Relaxed structures: Fm-3m Cu(100) on Pnma Ca2Sn(100)

15 cells of Cu(100) on 2 of Ca2Sn(100), with [035] along [010]; the film is strained by +4.2% and −3.5% in the plane and −0.6% along its normal. The learned potential PET-MAD placed the film on the substrate, for up to three pairs of terminations. DFT then relaxed up to 6 Å on each side of the interface, with the rest of the substrate held and the rest of the film rigid, and the same atoms of each slab alone.

The interface (Ca48Cu105Sn24), relaxed in r2SCAN+rVV10:
177
Lattice="-10.081 0 0 -5.0405 -9.5314 0 0 0 48" pbc="T T F"
Ca -8.821 -1.74 6.927
Ca -3.781 -1.74 6.927
Ca -8.823 -5.535 7.412
Ca -3.782 -5.535 7.412
Sn -11.34 -3.583 8.06
Sn -6.299 -3.583 8.06
Sn -13.862 -8.424 8.476
Sn -8.821 -8.424 8.476
Ca -6.3 -0.524 9.166
Ca -1.259 -0.524 9.166
Ca -11.336 -6.502 10.053
Ca -6.295 -6.502 10.053
Ca -8.816 -2.994 10.516
Ca -3.776 -2.994 10.516
Ca -13.862 -8.845 11.614
Ca -8.821 -8.845 11.614
Sn -8.821 -5.807 12.325
Sn -3.78 -5.807 12.325
Sn -6.301 -1.042 12.318
Sn -1.26 -1.042 12.318
Ca -11.341 -4.089 13.056
Ca -6.301 -4.089 13.056
Ca -11.341 -7.78 14.119
Ca -6.301 -7.78 14.119
Ca -8.821 -1.751 14.477
Ca -3.78 -1.751 14.477
Ca -8.821 -5.442 15.54
Ca -3.78 -5.442 15.54
Sn -13.861 -8.49 16.278
Sn -8.821 -8.49 16.278
Sn -11.341 -3.724 16.271
Sn -6.301 -3.724 16.271
Ca -6.301 -0.676 17.01
Ca -1.26 -0.676 17.01
Ca -11.341 -6.517 18.073
Ca -6.301 -6.517 18.073
Ca -8.821 -3.015 18.43
Ca -3.78 -3.015 18.43
Ca -13.861 -8.855 19.494
Ca -8.821 -8.855 19.494
Sn -8.821 -5.807 20.232
Sn -3.78 -5.807 20.232
Sn -6.301 -1.042 20.225
Sn -1.26 -1.042 20.225
Ca -11.341 -4.089 20.963
Ca -6.301 -4.089 20.963
Ca -11.341 -7.78 22.026
Ca -6.301 -7.78 22.026
Ca -8.821 -1.751 22.384
Ca -3.78 -1.751 22.384
Ca -8.821 -5.442 23.447
Ca -3.78 -5.442 23.447
Sn -13.861 -8.49 24.185
Sn -8.821 -8.49 24.185
Sn -11.341 -3.724 24.179
Sn -6.301 -3.724 24.179
Ca -1.26 -0.684 24.892
Ca -6.305 -0.679 25.048
Ca -11.336 -6.625 25.614
Ca -6.313 -6.67 25.797
Ca -3.768 -2.956 26.254
Ca -8.834 -2.95 26.251
Ca -13.932 -8.981 27.543
Ca -8.769 -8.966 27.476
Sn -3.806 -5.87 27.739
Sn -8.785 -5.838 27.816
Sn -1.31 -1.091 28.012
Ca -11.316 -4.132 28.266
Ca -6.291 -4.07 28.307
Sn -6.266 -1.035 28.288
Ca -11.288 -7.437 28.794
Ca -6.583 -7.355 29.631
Cu -3.781 -7.124 30.176
Cu -2.87 -2.537 30.203
Cu -10.243 -2.035 30.166
Cu -3.555 -4.783 30.304
Cu -14.696 -9.334 30.386
Cu -8.537 -4.508 30.435
Cu -7.791 -2.003 30.432
Cu -9.703 -9.515 30.459
Cu -5.319 -2.462 30.542
Cu -2.123 -0.378 30.54
Cu -12.267 -9.131 30.633
Cu -9.255 -6.909 30.601
Cu -5.966 -4.921 30.866
Cu -11.042 -4.077 30.904
Cu -11.709 -6.336 31.077
Cu -8.235 -8.511 32.252
Cu -10.641 -8.08 32.34
Cu -5.212 -6.683 32.34
Cu -7.589 -6.029 32.329
Cu -9.308 -2.939 32.289
Cu -3.837 -1.47 32.319
Cu -5.879 -9.139 32.447
Cu -13.1 -7.618 32.447
Cu -4.525 -3.903 32.425
Cu -6.976 -3.423 32.352
Cu -1.532 -2.142 32.361
Cu -6.242 -1.017 32.387
Cu -8.649 -0.54 32.437
Cu -9.938 -5.463 32.503
Cu -12.424 -4.741 32.638
Cu -6.089 -5.056 34.133
Cu -12.142 -8.99 34.196
Cu -4.437 -8.317 34.24
Cu -6.759 -7.579 34.151
Cu -9.114 -7.052 34.16
Cu -11.498 -6.457 34.167
Cu -3.794 -5.788 34.192
Cu -8.436 -4.461 34.173
Cu -10.784 -3.803 34.182
Cu -3.056 -3.081 34.224
Cu -5.425 -2.515 34.193
Cu -7.792 -1.972 34.204
Cu -10.146 -1.321 34.199
Cu -2.387 -0.581 34.162
Cu -4.734 -0.011 34.169
Cu -5.931 -9.232 35.964
Cu -8.283 -8.597 35.964
Cu -10.635 -7.962 35.964
Cu -12.988 -7.326 35.964
Cu -5.259 -6.691 35.964
Cu -7.611 -6.055 35.964
Cu -9.963 -5.42 35.964
Cu -12.315 -4.784 35.964
Cu -4.587 -4.149 35.964
Cu -6.939 -3.514 35.964
Cu -9.291 -2.878 35.964
Cu -1.562 -2.243 35.964
Cu -3.915 -1.607 35.964
Cu -6.267 -0.972 35.964
Cu -8.619 -0.336 35.964
Cu -12.147 -8.915 37.706
Cu -4.419 -8.279 37.706
Cu -6.771 -7.644 37.706
Cu -9.123 -7.008 37.706
Cu -11.475 -6.373 37.706
Cu -3.747 -5.737 37.706
Cu -6.099 -5.102 37.706
Cu -8.451 -4.467 37.706
Cu -10.803 -3.831 37.706
Cu -3.075 -3.196 37.706
Cu -5.427 -2.56 37.706
Cu -7.779 -1.925 37.706
Cu -10.131 -1.29 37.706
Cu -2.402 -0.654 37.706
Cu -4.755 -0.019 37.706
Cu -5.932 -9.235 39.474
Cu -8.284 -8.599 39.474
Cu -10.636 -7.964 39.474
Cu -12.989 -7.328 39.474
Cu -5.26 -6.693 39.474
Cu -7.612 -6.058 39.474
Cu -9.964 -5.422 39.474
Cu -12.316 -4.787 39.474
Cu -4.588 -4.151 39.474
Cu -6.94 -3.516 39.474
Cu -9.292 -2.88 39.474
Cu -1.563 -2.245 39.474
Cu -3.916 -1.609 39.474
Cu -6.268 -0.974 39.474
Cu -8.62 -0.339 39.474
Cu -12.147 -8.918 41.182
Cu -4.418 -8.282 41.182
Cu -6.77 -7.647 41.182
Cu -9.123 -7.011 41.182
Cu -11.475 -6.376 41.182
Cu -3.746 -5.74 41.182
Cu -6.098 -5.105 41.182
Cu -8.451 -4.47 41.182
Cu -10.803 -3.834 41.182
Cu -3.074 -3.199 41.182
Cu -5.426 -2.563 41.182
Cu -7.779 -1.928 41.182
Cu -10.131 -1.292 41.182
Cu -2.402 -0.657 41.182
Cu -4.754 -0.022 41.182

The strained slab of Fm-3m Cu(100) alone (Cu105), relaxed in r2SCAN+rVV10:
105
Lattice="-10.081 0 0 -5.0405 -9.5314 0 0 0 24" pbc="T T F"
Cu -12.152 -8.925 6.723
Cu -4.424 -8.29 6.723
Cu -6.776 -7.655 6.723
Cu -9.128 -7.02 6.723
Cu -11.48 -6.384 6.723
Cu -3.751 -5.747 6.722
Cu -6.104 -5.113 6.723
Cu -8.456 -4.477 6.723
Cu -10.808 -3.842 6.723
Cu -3.079 -3.205 6.722
Cu -5.432 -2.572 6.723
Cu -7.784 -1.935 6.723
Cu -10.136 -1.298 6.724
Cu -2.407 -0.663 6.723
Cu -4.76 -0.03 6.723
Cu -5.935 -9.242 8.447
Cu -8.288 -8.607 8.446
Cu -10.641 -7.973 8.445
Cu -12.993 -7.336 8.445
Cu -5.264 -6.7 8.445
Cu -7.616 -6.066 8.445
Cu -9.968 -5.431 8.445
Cu -12.321 -4.795 8.444
Cu -4.592 -4.159 8.445
Cu -6.944 -3.524 8.445
Cu -9.296 -2.888 8.445
Cu -1.567 -2.253 8.445
Cu -3.92 -1.618 8.445
Cu -6.272 -0.983 8.445
Cu -8.624 -0.346 8.446
Cu -12.152 -8.925 10.226
Cu -4.423 -8.289 10.226
Cu -6.776 -7.653 10.226
Cu -9.129 -7.019 10.226
Cu -11.481 -6.383 10.226
Cu -3.751 -5.747 10.226
Cu -6.104 -5.112 10.226
Cu -8.456 -4.477 10.226
Cu -10.808 -3.842 10.226
Cu -3.079 -3.206 10.226
Cu -5.432 -2.571 10.226
Cu -7.784 -1.935 10.226
Cu -10.136 -1.3 10.226
Cu -2.407 -0.664 10.226
Cu -4.76 -0.029 10.226
Cu -5.936 -9.242 12.002
Cu -8.288 -8.607 12.002
Cu -10.64 -7.971 12.002
Cu -12.992 -7.336 12.002
Cu -5.264 -6.701 12.002
Cu -7.616 -6.065 12.002
Cu -9.968 -5.43 12.002
Cu -12.32 -4.794 12.002
Cu -4.592 -4.159 12.002
Cu -6.944 -3.523 12.002
Cu -9.296 -2.888 12.002
Cu -1.567 -2.253 12.002
Cu -3.92 -1.617 12.002
Cu -6.272 -0.982 12.002
Cu -8.624 -0.346 12.002
Cu -12.152 -8.925 13.744
Cu -4.424 -8.289 13.744
Cu -6.776 -7.654 13.744
Cu -9.128 -7.018 13.744
Cu -11.48 -6.383 13.744
Cu -3.752 -5.747 13.744
Cu -6.104 -5.112 13.744
Cu -8.456 -4.477 13.744
Cu -10.808 -3.841 13.744
Cu -3.079 -3.206 13.744
Cu -5.432 -2.57 13.744
Cu -7.784 -1.935 13.744
Cu -10.136 -1.3 13.744
Cu -2.407 -0.664 13.744
Cu -4.76 -0.029 13.744
Cu -5.937 -9.245 15.512
Cu -8.289 -8.609 15.512
Cu -10.641 -7.974 15.512
Cu -12.993 -7.338 15.512
Cu -5.265 -6.703 15.512
Cu -7.617 -6.067 15.512
Cu -9.969 -5.432 15.512
Cu -12.321 -4.797 15.512
Cu -4.593 -4.161 15.512
Cu -6.945 -3.526 15.512
Cu -9.297 -2.89 15.512
Cu -1.568 -2.255 15.512
Cu -3.921 -1.619 15.512
Cu -6.273 -0.984 15.512
Cu -8.625 -0.349 15.512
Cu -12.152 -8.928 17.22
Cu -4.423 -8.292 17.22
Cu -6.775 -7.657 17.22
Cu -9.128 -7.021 17.22
Cu -11.48 -6.386 17.22
Cu -3.751 -5.751 17.22
Cu -6.103 -5.115 17.22
Cu -8.456 -4.48 17.22
Cu -10.808 -3.844 17.22
Cu -3.079 -3.209 17.22
Cu -5.431 -2.573 17.22
Cu -7.783 -1.938 17.22
Cu -10.136 -1.302 17.22
Cu -2.407 -0.667 17.22
Cu -4.759 -0.032 17.22
